Relaxed structures: P6/mmm YB2(10-10) on Fm-3m Cu(111)

6 cells of YB2(10-10) on 14 of Cu(111), with [1-210] along [2-31]; the film is strained by +1.3% and −0.1% in the plane and −0.1% along its normal. The learned potential PET-MAD placed the film on the substrate, for up to three pairs of terminations. DFT then relaxed up to 6 Å on each side of the interface, with the rest of the substrate held and the rest of the film rigid, and the same atoms of each slab alone.

The interface (60 B, 84 Cu and 30 Y atoms), relaxed in r2SCAN+rVV10:
174
Lattice="-1.262 6.5574 0 -11.3577 -2.1858 0 0 0 38.4" pbc="T T F"
Cu -10.095 -1.462 6.843
Cu -11.357 0.724 6.843
Cu -8.833 0.724 6.843
Cu -6.309 0.724 6.843
Cu -3.785 0.724 6.843
Cu -1.261 0.724 6.843
Cu -10.095 2.909 6.843
Cu -7.571 2.909 6.843
Cu -5.047 2.909 6.843
Cu -2.523 2.909 6.843
Cu -8.833 5.095 6.843
Cu -6.309 5.095 6.843
Cu -3.785 5.095 6.843
Cu -1.261 5.095 6.843
Cu -11.358 -0.734 8.87
Cu -8.834 -0.734 8.87
Cu -6.31 -0.734 8.87
Cu -10.096 1.452 8.87
Cu -7.572 1.452 8.87
Cu -5.048 1.452 8.87
Cu -2.524 1.452 8.87
Cu -11.358 3.638 8.87
Cu -8.834 3.638 8.87
Cu -6.31 3.638 8.87
Cu -3.786 3.638 8.87
Cu -1.262 3.638 8.87
Cu -5.048 5.824 8.87
Cu -2.524 5.824 8.87
Cu -11.353 -2.184 10.903
Cu -10.091 0.002 10.903
Cu -7.567 0.002 10.903
Cu -5.043 0.002 10.903
Cu -2.519 0.002 10.903
Cu -11.353 2.188 10.903
Cu -8.829 2.188 10.903
Cu -6.305 2.188 10.903
Cu -3.781 2.188 10.903
Cu -1.257 2.188 10.903
Cu -10.091 4.374 10.903
Cu -7.567 4.374 10.903
Cu -5.043 4.374 10.903
Cu -2.519 4.374 10.903
Cu -10.092 -1.43 12.943
Cu -11.376 0.73 12.946
Cu -8.82 0.723 12.947
Cu -3.773 0.719 12.946
Cu -1.252 0.723 12.94
Cu -10.065 2.909 12.914
Cu -3.814 5.074 12.94
Cu -1.237 5.077 12.904
Cu -7.585 -1.438 12.965
Cu -6.296 0.725 12.953
Cu -7.563 2.924 12.953
Cu -5.048 2.917 12.989
Cu -2.541 2.927 12.989
Cu -6.335 5.106 12.966
Cu -10.089 1.433 14.93
Cu -11.303 3.67 14.876
Cu -2.5 5.723 14.858
Cu -11.365 -0.694 15.015
Cu -5.018 1.418 14.992
Cu -2.479 1.439 14.985
Cu -7.539 1.478 14.965
Cu -8.85 3.696 14.989
Cu -6.311 3.67 15.037
Cu -5.069 5.79 14.992
Cu -8.866 -0.695 15.102
Cu -6.354 -0.732 15.065
Cu -1.282 3.612 15.07
Cu -3.797 3.608 15.169
Cu -2.377 -0.156 16.831
Cu -11.256 2.326 16.849
Cu -1.29 6.443 16.785
Cu -8.902 2.231 16.882
Cu -6.183 2.207 17.015
Cu -5.115 -0.118 17.098
Cu -7.616 0.208 17.109
Cu -3.703 1.886 17.095
Cu -7.544 4.246 17.189
Cu -10.138 0.107 17.339
Cu -2.405 4.203 17.348
Cu -5.026 4.408 17.271
Cu -10.111 4.516 17.286
Cu -1.228 2 17.429
B -10.823 -1.607 18.492
B -7.161 -1.064 18.536
B -3.469 -0.168 18.472
B -11.662 1.443 18.499
B -7.693 2.264 18.468
B -3.94 3.187 18.534
B -11.876 3.218 19.163
B -11.253 -0.069 19.299
B -7.429 0.664 19.282
B -3.682 1.411 19.286
B -8.104 3.938 19.289
B -4.279 4.7 19.293
Y -1.451 0.116 20.018
Y -9.685 1.948 20.013
Y -5.25 -0.622 20.108
Y -5.86 2.69 20.076
Y -9.038 -1.317 20.158
Y -2.087 3.392 20.184
B -11.24 -0.063 21.138
B -7.454 0.679 21.099
B -3.669 1.401 21.104
B -11.871 3.221 21.089
B -8.088 3.925 21.109
B -4.298 4.704 21.123
B -10.927 -1.694 22.034
B -7.137 -0.972 22.038
B -3.354 -0.235 22.032
B -11.55 1.577 22.036
B -7.769 2.308 22.021
B -3.988 3.047 22.044
Y -9.343 0.314 22.965
Y -5.565 1.037 22.967
Y -1.777 1.759 22.971
Y -9.974 3.581 22.967
Y -6.194 4.313 22.963
Y -2.408 5.049 22.971
B -10.924 -1.696 23.919
B -7.138 -0.967 23.919
B -3.352 -0.239 23.919
B -11.555 1.583 23.919
B -7.769 2.312 23.919
B -3.983 3.04 23.919
B -11.24 -0.057 24.878
B -7.454 0.671 24.878
B -3.668 1.4 24.878
B -11.871 3.221 24.878
B -8.085 3.95 24.878
B -4.299 4.679 24.878
Y -9.032 -1.332 25.825
Y -5.246 -0.604 25.825
Y -1.46 0.125 25.825
Y -9.663 1.947 25.825
Y -5.877 2.675 25.825
Y -2.091 3.404 25.825
B -11.241 -0.058 26.768
B -7.455 0.671 26.768
B -3.67 1.399 26.768
B -11.872 3.221 26.768
B -8.086 3.95 26.768
B -4.301 4.678 26.768
B -10.925 -1.697 27.705
B -7.139 -0.968 27.705
B -3.354 -0.24 27.705
B -11.556 1.582 27.705
B -7.77 2.31 27.705
B -3.985 3.039 27.705
Y -9.35 0.307 28.695
Y -5.564 1.035 28.695
Y -1.778 1.764 28.695
Y -9.981 3.585 28.695
Y -6.195 4.314 28.695
Y -2.409 5.043 28.695
B -10.93 -1.698 29.637
B -7.144 -0.969 29.637
B -3.358 -0.241 29.637
B -11.561 1.581 29.637
B -7.775 2.31 29.637
B -3.989 3.038 29.637
B -11.242 -0.058 30.517
B -7.456 0.671 30.517
B -3.67 1.399 30.517
B -11.873 3.221 30.517
B -8.087 3.949 30.517
B -4.301 4.678 30.517
Y -9.033 -1.332 31.587
Y -5.247 -0.604 31.587
Y -1.461 0.125 31.587
Y -9.664 1.946 31.587
Y -5.878 2.675 31.587
Y -2.092 3.403 31.587

The strained slab of P6/mmm YB2(10-10) alone (60 B and 30 Y atoms), relaxed in r2SCAN+rVV10:
90
Lattice="-1.262 6.5574 0 -11.3577 -2.1858 0 0 0 26.88" pbc="T T F"
B -10.916 -1.693 6.979
B -7.13 -0.964 6.979
B -3.344 -0.236 6.979
B -11.547 1.586 6.979
B -7.761 2.314 6.979
B -3.975 3.043 6.979
B -11.232 -0.053 7.448
B -7.446 0.675 7.448
B -3.66 1.404 7.448
B -11.863 3.225 7.448
B -8.077 3.954 7.448
B -4.291 4.683 7.448
Y -9.023 -1.328 8.481
Y -5.237 -0.6 8.481
Y -1.451 0.129 8.481
Y -9.654 1.951 8.481
Y -5.868 2.679 8.481
Y -2.082 3.408 8.481
B -11.232 -0.053 9.448
B -7.446 0.675 9.448
B -3.66 1.404 9.448
B -11.863 3.226 9.448
B -8.077 3.954 9.448
B -4.291 4.683 9.448
B -10.916 -1.692 10.375
B -7.13 -0.964 10.375
B -3.344 -0.235 10.375
B -11.547 1.586 10.375
B -7.761 2.315 10.375
B -3.975 3.044 10.375
Y -9.339 0.311 11.304
Y -5.553 1.04 11.304
Y -1.767 1.768 11.304
Y -9.97 3.59 11.304
Y -6.184 4.319 11.304
Y -2.398 5.047 11.304
B -10.916 -1.692 12.251
B -7.13 -0.964 12.251
B -3.344 -0.235 12.251
B -11.547 1.587 12.251
B -7.761 2.315 12.251
B -3.975 3.044 12.251
B -11.231 -0.054 13.211
B -7.446 0.675 13.211
B -3.66 1.404 13.211
B -11.862 3.225 13.211
B -8.076 3.954 13.211
B -4.291 4.682 13.211
Y -9.023 -1.329 14.157
Y -5.237 -0.6 14.157
Y -1.452 0.129 14.157
Y -9.654 1.95 14.157
Y -5.868 2.679 14.157
Y -2.083 3.407 14.157
B -11.233 -0.054 15.101
B -7.447 0.675 15.101
B -3.661 1.403 15.101
B -11.864 3.225 15.101
B -8.078 3.953 15.101
B -4.292 4.682 15.101
B -10.917 -1.693 16.038
B -7.131 -0.965 16.038
B -3.345 -0.236 16.038
B -11.548 1.585 16.038
B -7.762 2.314 16.038
B -3.976 3.042 16.038
Y -9.341 0.31 17.028
Y -5.555 1.039 17.028
Y -1.769 1.767 17.028
Y -9.972 3.589 17.028
Y -6.186 4.318 17.028
Y -2.4 5.046 17.028
B -10.921 -1.694 17.97
B -7.135 -0.965 17.97
B -3.349 -0.237 17.97
B -11.552 1.585 17.97
B -7.766 2.313 17.97
B -3.98 3.042 17.97
B -11.234 -0.054 18.849
B -7.448 0.675 18.849
B -3.662 1.403 18.849
B -11.865 3.225 18.849
B -8.079 3.953 18.849
B -4.293 4.682 18.849
Y -9.024 -1.329 19.92
Y -5.238 -0.6 19.92
Y -1.452 0.128 19.92
Y -9.655 1.95 19.92
Y -5.869 2.678 19.92
Y -2.084 3.407 19.92

The interface (60 B, 84 Cu and 30 Y atoms), relaxed in r2SCAN+rVV10:
174
Lattice="-1.262 6.5574 0 -11.3577 -2.1858 0 0 0 38.4" pbc="T T F"
Cu -10.095 -1.462 6.868
Cu -11.357 0.724 6.868
Cu -8.833 0.724 6.868
Cu -6.309 0.724 6.868
Cu -3.785 0.724 6.868
Cu -1.261 0.724 6.868
Cu -10.095 2.909 6.868
Cu -7.571 2.909 6.868
Cu -5.047 2.909 6.868
Cu -2.523 2.909 6.868
Cu -8.833 5.095 6.868
Cu -6.309 5.095 6.868
Cu -3.785 5.095 6.868
Cu -1.261 5.095 6.868
Cu -11.358 -0.734 8.896
Cu -8.834 -0.734 8.896
Cu -6.31 -0.734 8.896
Cu -10.096 1.452 8.896
Cu -7.572 1.452 8.896
Cu -5.048 1.452 8.896
Cu -2.524 1.452 8.896
Cu -11.358 3.638 8.896
Cu -8.834 3.638 8.896
Cu -6.31 3.638 8.896
Cu -3.786 3.638 8.896
Cu -1.262 3.638 8.896
Cu -5.048 5.824 8.896
Cu -2.524 5.824 8.896
Cu -11.353 -2.184 10.928
Cu -10.091 0.002 10.928
Cu -7.567 0.002 10.928
Cu -5.043 0.002 10.928
Cu -2.519 0.002 10.928
Cu -11.353 2.188 10.928
Cu -8.829 2.188 10.928
Cu -6.305 2.188 10.928
Cu -3.781 2.188 10.928
Cu -1.257 2.188 10.928
Cu -10.091 4.374 10.928
Cu -7.567 4.374 10.928
Cu -5.043 4.374 10.928
Cu -2.519 4.374 10.928
Cu -3.754 0.738 12.943
Cu -7.564 2.897 12.944
Cu -5.018 2.931 12.944
Cu -6.296 5.115 12.933
Cu -10.101 -1.463 12.989
Cu -11.361 0.731 13.023
Cu -8.863 0.709 12.984
Cu -6.301 0.718 12.957
Cu -1.251 0.737 13.005
Cu -10.113 2.899 12.998
Cu -2.515 2.936 12.973
Cu -8.832 5.092 12.984
Cu -3.76 5.106 12.992
Cu -1.268 5.113 13.011
Cu -4.988 1.484 14.923
Cu -6.28 3.691 14.914
Cu -6.27 -0.753 15.02
Cu -3.77 -0.674 14.97
Cu -7.607 1.373 14.958
Cu -2.518 1.547 15.021
Cu -8.79 3.568 14.97
Cu -8.835 -0.799 15.062
Cu -11.331 -0.729 15.081
Cu -11.381 3.643 15.077
Cu -3.774 3.687 15.083
Cu -1.286 3.679 15.066
Cu -2.54 5.894 15.136
Cu -10.09 1.443 15.156
Cu -6.324 2.199 16.742
Cu -5.168 4.569 17.043
Cu -7.513 -0.214 17.07
Cu -5.102 0.156 17.055
Cu -2.722 0.259 17.059
Cu -11.454 2.147 17.138
Cu -1.233 2.184 17.105
Cu -9.958 4.05 17.051
Cu -7.569 4.222 17.057
Cu -10.035 -0.132 17.227
Cu -2.634 4.49 17.241
Cu -8.655 1.935 17.318
Cu -3.98 2.417 17.307
Cu -1.271 6.55 17.335
B -11.575 -0.65 18.789
B -8.093 0.376 18.837
B -4.083 0.95 18.761
B -8.557 3.423 18.763
B -4.534 4.02 18.816
B -1.065 5.038 18.803
Y -5.686 -1.088 19.476
Y -6.313 2.195 19.45
Y -9.44 -1.795 19.553
Y -1.928 -0.37 19.561
Y -10.216 1.504 19.591
Y -2.42 2.88 19.585
B -11.66 -0.577 20.54
B -7.925 0.248 20.526
B -4.108 0.894 20.499
B -8.527 3.489 20.5
B -4.707 4.142 20.515
B -0.974 4.966 20.546
B -7.573 -1.432 21.474
B -0.007 0.009 21.513
B -8.213 1.85 21.489
B -4.42 2.54 21.483
B -0.638 3.288 21.524
B -5.059 5.819 21.472
Y -9.779 -0.166 22.418
Y -6.005 0.561 22.387
Y -2.22 1.274 22.416
Y -10.414 3.115 22.417
Y -6.627 3.827 22.386
Y -2.854 4.554 22.418
B -7.573 -1.44 23.367
B -3.798 -0.73 23.367
B -0.007 0.01 23.376
B -8.21 1.842 23.374
B -4.423 2.546 23.372
B -0.638 3.287 23.381
B -7.894 0.191 24.325
B -4.108 0.919 24.325
B -0.322 1.648 24.325
B -8.525 3.47 24.325
B -4.739 4.198 24.325
B -0.953 4.927 24.325
Y -9.472 -1.813 25.271
Y -5.686 -1.084 25.271
Y -1.9 -0.356 25.271
Y -10.103 1.466 25.271
Y -6.317 2.195 25.271
Y -2.531 2.923 25.271
B -7.894 0.192 26.217
B -4.108 0.92 26.217
B -0.322 1.649 26.217
B -8.525 3.47 26.217
B -4.739 4.199 26.217
B -0.953 4.927 26.217
B -7.578 -1.449 27.155
B -3.792 -0.721 27.155
B -0.006 0.008 27.155
B -8.209 1.829 27.155
B -4.423 2.558 27.155
B -0.637 3.287 27.155
Y -9.787 -0.173 28.157
Y -6.002 0.556 28.157
Y -2.216 1.285 28.157
Y -10.419 3.106 28.157
Y -6.633 3.835 28.157
Y -2.847 4.563 28.157
B -7.579 -1.447 29.019
B -3.793 -0.719 29.019
B -0.007 0.01 29.019
B -8.21 1.831 29.019
B -4.424 2.56 29.019
B -0.638 3.289 29.019
B -7.894 0.186 29.92
B -4.108 0.914 29.92
B -0.322 1.643 29.92
B -8.525 3.464 29.92
B -4.739 4.193 29.92
B -0.953 4.921 29.92
Y -9.471 -1.814 31.3
Y -5.686 -1.086 31.3
Y -1.899 -0.357 31.3
Y -10.102 1.464 31.3
Y -6.316 2.193 31.3
Y -2.531 2.922 31.3
B -7.895 0.19 31.556
B -4.109 0.919 31.556
B -0.323 1.647 31.556
B -8.525 3.469 31.556
B -4.74 4.197 31.556
B -0.954 4.926 31.556

The strained slab of P6/mmm YB2(10-10) alone (60 B and 30 Y atoms), relaxed in r2SCAN+rVV10:
90
Lattice="-1.262 6.5574 0 -11.3577 -2.1858 0 0 0 25.6" pbc="T T F"
B -7.893 0.196 6.518
B -4.107 0.925 6.518
B -0.321 1.653 6.518
B -8.524 3.475 6.518
B -4.738 4.203 6.518
B -0.952 4.932 6.518
Y -9.47 -1.808 6.756
Y -5.684 -1.079 6.756
Y -1.898 -0.35 6.756
Y -10.101 1.471 6.756
Y -6.315 2.2 6.756
Y -2.529 2.928 6.756
B -7.891 0.196 8.143
B -4.105 0.924 8.143
B -0.32 1.653 8.143
B -8.522 3.474 8.143
B -4.736 4.203 8.143
B -0.951 4.931 8.143
B -7.576 -1.443 9.046
B -3.79 -0.714 9.046
B -0.004 0.015 9.046
B -8.207 1.836 9.046
B -4.421 2.565 9.046
B -0.635 3.293 9.046
Y -9.784 -0.168 9.921
Y -5.998 0.561 9.921
Y -2.213 1.289 9.921
Y -10.415 3.111 9.921
Y -6.63 3.839 9.921
Y -2.844 4.568 9.921
B -7.576 -1.443 10.918
B -3.79 -0.714 10.918
B -0.004 0.014 10.918
B -8.207 1.836 10.918
B -4.421 2.565 10.918
B -0.635 3.293 10.918
B -7.891 0.197 11.854
B -4.106 0.925 11.854
B -0.32 1.654 11.854
B -8.522 3.475 11.854
B -4.737 4.204 11.854
B -0.951 4.933 11.854
Y -9.469 -1.807 12.8
Y -5.683 -1.078 12.8
Y -1.897 -0.35 12.8
Y -10.1 1.472 12.8
Y -6.314 2.2 12.8
Y -2.528 2.929 12.8
B -7.891 0.197 13.746
B -4.105 0.926 13.746
B -0.319 1.655 13.746
B -8.522 3.476 13.746
B -4.736 4.205 13.746
B -0.95 4.933 13.746
B -7.576 -1.444 14.684
B -3.79 -0.715 14.684
B -0.004 0.014 14.684
B -8.207 1.835 14.684
B -4.421 2.564 14.684
B -0.635 3.292 14.684
Y -9.785 -0.167 15.686
Y -5.999 0.562 15.686
Y -2.213 1.29 15.686
Y -10.416 3.112 15.686
Y -6.63 3.84 15.686
Y -2.844 4.569 15.686
B -7.576 -1.441 16.549
B -3.79 -0.713 16.549
B -0.004 0.016 16.549
B -8.207 1.837 16.549
B -4.421 2.566 16.549
B -0.635 3.295 16.549
B -7.891 0.191 17.449
B -4.105 0.92 17.449
B -0.32 1.649 17.449
B -8.522 3.47 17.449
B -4.736 4.199 17.449
B -0.951 4.927 17.449
Y -9.469 -1.809 18.829
Y -5.683 -1.08 18.829
Y -1.897 -0.351 18.829
Y -10.1 1.47 18.829
Y -6.314 2.199 18.829
Y -2.528 2.927 18.829
B -7.892 0.196 19.085
B -4.106 0.924 19.085
B -0.32 1.653 19.085
B -8.523 3.474 19.085
B -4.737 4.203 19.085
B -0.951 4.932 19.085

The interface (60 B, 84 Cu and 30 Y atoms), relaxed in r2SCAN+rVV10:
174
Lattice="-1.262 6.5574 0 -11.3577 -2.1858 0 0 0 40.32" pbc="T T F"
Cu -10.095 -1.462 7.287
Cu -11.357 0.724 7.287
Cu -8.833 0.724 7.287
Cu -6.309 0.724 7.287
Cu -3.785 0.724 7.287
Cu -1.261 0.724 7.287
Cu -10.095 2.909 7.287
Cu -7.571 2.909 7.287
Cu -5.047 2.909 7.287
Cu -2.523 2.909 7.287
Cu -8.833 5.095 7.287
Cu -6.309 5.095 7.287
Cu -3.785 5.095 7.287
Cu -1.261 5.095 7.287
Cu -11.358 -0.734 9.315
Cu -8.834 -0.734 9.315
Cu -6.31 -0.734 9.315
Cu -10.096 1.452 9.315
Cu -7.572 1.452 9.315
Cu -5.048 1.452 9.315
Cu -2.524 1.452 9.315
Cu -11.358 3.638 9.315
Cu -8.834 3.638 9.315
Cu -6.31 3.638 9.315
Cu -3.786 3.638 9.315
Cu -1.262 3.638 9.315
Cu -5.048 5.824 9.315
Cu -2.524 5.824 9.315
Cu -11.353 -2.184 11.347
Cu -10.091 0.002 11.347
Cu -7.567 0.002 11.347
Cu -5.043 0.002 11.347
Cu -2.519 0.002 11.347
Cu -11.353 2.188 11.347
Cu -8.829 2.188 11.347
Cu -6.305 2.188 11.347
Cu -3.781 2.188 11.347
Cu -1.257 2.188 11.347
Cu -10.091 4.374 11.347
Cu -7.567 4.374 11.347
Cu -5.043 4.374 11.347
Cu -2.519 4.374 11.347
Cu -10.088 -1.458 13.387
Cu -11.346 0.732 13.391
Cu -8.831 0.74 13.401
Cu -6.316 0.738 13.402
Cu -3.783 0.728 13.401
Cu -1.261 0.728 13.392
Cu -10.102 2.918 13.398
Cu -7.566 2.91 13.394
Cu -5.036 2.914 13.387
Cu -2.517 2.921 13.386
Cu -8.817 5.101 13.385
Cu -6.305 5.113 13.394
Cu -3.785 5.109 13.399
Cu -1.26 5.105 13.402
Cu -11.359 -0.74 15.413
Cu -8.805 -0.737 15.396
Cu -6.305 -0.699 15.446
Cu -5.053 1.44 15.436
Cu -2.52 1.461 15.424
Cu -8.839 3.621 15.415
Cu -6.285 3.639 15.395
Cu -1.248 3.637 15.426
Cu -3.782 3.653 15.425
Cu -3.799 -0.73 15.473
Cu -10.092 1.48 15.458
Cu -7.605 1.459 15.494
Cu -11.379 3.647 15.465
Cu -2.522 5.829 15.455
Cu -7.559 4.359 17.339
Cu -10.058 -0.03 17.362
Cu -6.306 2.204 17.441
Cu -3.803 2.193 17.423
Cu -10.069 4.37 17.436
Cu -2.525 0.018 17.482
Cu -11.351 2.165 17.536
Cu -1.233 2.177 17.479
Cu -5.036 4.347 17.541
Cu -2.491 4.338 17.477
Cu -7.567 -0.039 17.572
Cu -0.016 0.015 17.588
Cu -5.022 -0.015 17.664
Cu -8.826 2.198 17.764
Y -10.36 0.477 20.034
Y -2.786 1.939 20.038
Y -10.986 3.747 20.047
Y -7.209 4.496 20.032
Y -3.427 5.223 20.041
Y -6.578 1.217 20.051
B -8.15 -0.792 21.27
B -4.37 -0.06 21.27
B -0.58 0.661 21.269
B -8.784 2.482 21.26
B -5 3.223 21.271
B -1.208 3.941 21.276
B -8.47 0.844 22.076
B -4.683 1.578 22.073
B -0.896 2.303 22.074
B -9.098 4.127 22.072
B -5.318 4.856 22.076
B -1.526 5.581 22.074
Y -10.044 -1.157 22.992
Y -6.26 -0.428 22.994
Y -2.475 0.301 22.992
Y -10.675 2.12 22.994
Y -6.892 2.853 22.993
Y -3.105 3.58 22.99
B -8.468 0.849 23.969
B -4.681 1.578 23.971
B -0.896 2.304 23.97
B -9.097 4.124 23.969
B -5.314 4.857 23.97
B -1.526 5.582 23.971
B -8.153 -0.792 24.905
B -4.367 -0.062 24.906
B -0.581 0.665 24.906
B -8.784 2.487 24.907
B -4.998 3.216 24.906
B -1.212 3.944 24.906
Y -10.361 0.483 25.846
Y -6.575 1.212 25.846
Y -2.789 1.94 25.846
Y -10.992 3.762 25.846
Y -7.206 4.49 25.846
Y -3.42 5.219 25.846
B -8.152 -0.791 26.792
B -4.366 -0.063 26.792
B -0.58 0.666 26.792
B -8.783 2.488 26.792
B -4.997 3.216 26.792
B -1.211 3.945 26.792
B -8.468 0.847 27.752
B -4.682 1.576 27.752
B -0.896 2.305 27.752
B -9.099 4.126 27.752
B -5.313 4.855 27.752
B -1.527 5.583 27.752
Y -10.046 -1.156 28.698
Y -6.261 -0.428 28.698
Y -2.475 0.301 28.698
Y -10.677 2.122 28.698
Y -6.892 2.851 28.698
Y -3.106 3.58 28.698
B -8.47 0.847 29.631
B -4.684 1.575 29.631
B -0.898 2.304 29.631
B -9.101 4.125 29.631
B -5.315 4.854 29.631
B -1.529 5.583 29.631
B -8.155 -0.793 30.566
B -4.369 -0.064 30.566
B -0.583 0.664 30.566
B -8.786 2.486 30.566
B -5 3.214 30.566
B -1.214 3.943 30.566
Y -10.361 0.484 31.552
Y -6.575 1.212 31.552
Y -2.789 1.941 31.552
Y -10.992 3.762 31.552
Y -7.206 4.491 31.552
Y -3.42 5.22 31.552
B -8.154 -0.793 32.577
B -4.368 -0.064 32.577
B -0.582 0.664 32.577
B -8.785 2.486 32.577
B -4.999 3.214 32.577
B -1.213 3.943 32.577
B -8.467 0.845 33.044
B -4.681 1.574 33.044
B -0.896 2.302 33.044
B -9.098 4.124 33.044
B -5.313 4.853 33.044
B -1.527 5.581 33.044

The strained slab of P6/mmm YB2(10-10) alone (60 B and 30 Y atoms), relaxed in r2SCAN+rVV10:
90
Lattice="-1.262 6.5574 0 -11.3577 -2.1858 0 0 0 26.88" pbc="T T F"
Y -10.355 0.491 7.025
Y -6.569 1.22 7.025
Y -2.783 1.948 7.025
Y -10.986 3.77 7.025
Y -7.2 4.498 7.025
Y -3.414 5.227 7.025
B -8.148 -0.784 8.06
B -4.362 -0.056 8.06
B -0.576 0.673 8.06
B -8.778 2.494 8.06
B -4.993 3.223 8.06
B -1.207 3.952 8.06
B -8.463 0.855 8.936
B -4.677 1.584 8.936
B -0.891 2.312 8.936
B -9.094 4.134 8.936
B -5.308 4.862 8.936
B -1.522 5.591 8.936
Y -10.04 -1.149 9.859
Y -6.254 -0.42 9.859
Y -2.468 0.309 9.859
Y -10.671 2.13 9.859
Y -6.885 2.859 9.859
Y -3.099 3.587 9.859
B -8.463 0.855 10.823
B -4.677 1.584 10.823
B -0.891 2.312 10.823
B -9.094 4.134 10.823
B -5.308 4.862 10.823
B -1.522 5.591 10.823
B -8.147 -0.784 11.768
B -4.362 -0.056 11.768
B -0.576 0.673 11.768
B -8.778 2.494 11.768
B -4.993 3.223 11.768
B -1.207 3.952 11.768
Y -10.356 0.491 12.722
Y -6.57 1.219 12.722
Y -2.784 1.948 12.722
Y -10.987 3.769 12.722
Y -7.201 4.498 12.722
Y -3.415 5.227 12.722
B -8.147 -0.784 13.668
B -4.361 -0.055 13.668
B -0.575 0.674 13.668
B -8.778 2.495 13.668
B -4.992 3.224 13.668
B -1.206 3.952 13.668
B -8.463 0.855 14.628
B -4.677 1.583 14.628
B -0.891 2.312 14.628
B -9.094 4.134 14.628
B -5.308 4.862 14.628
B -1.522 5.591 14.628
Y -10.041 -1.149 15.574
Y -6.255 -0.42 15.574
Y -2.469 0.308 15.574
Y -10.672 2.13 15.574
Y -6.886 2.859 15.574
Y -3.1 3.587 15.574
B -8.465 0.854 16.507
B -4.679 1.583 16.507
B -0.893 2.311 16.507
B -9.096 4.133 16.507
B -5.31 4.862 16.507
B -1.524 5.59 16.507
B -8.149 -0.785 17.442
B -4.363 -0.057 17.442
B -0.578 0.672 17.442
B -8.78 2.493 17.442
B -4.994 3.222 17.442
B -1.208 3.951 17.442
Y -10.356 0.491 18.428
Y -6.57 1.22 18.428
Y -2.784 1.948 18.428
Y -10.986 3.77 18.428
Y -7.201 4.499 18.428
Y -3.415 5.227 18.428
B -8.149 -0.785 19.453
B -4.363 -0.057 19.453
B -0.577 0.672 19.453
B -8.78 2.493 19.453
B -4.994 3.222 19.453
B -1.208 3.95 19.453
B -8.462 0.853 19.92
B -4.676 1.581 19.92
B -0.89 2.31 19.92
B -9.093 4.131 19.92
B -5.307 4.86 19.92
B -1.521 5.589 19.92
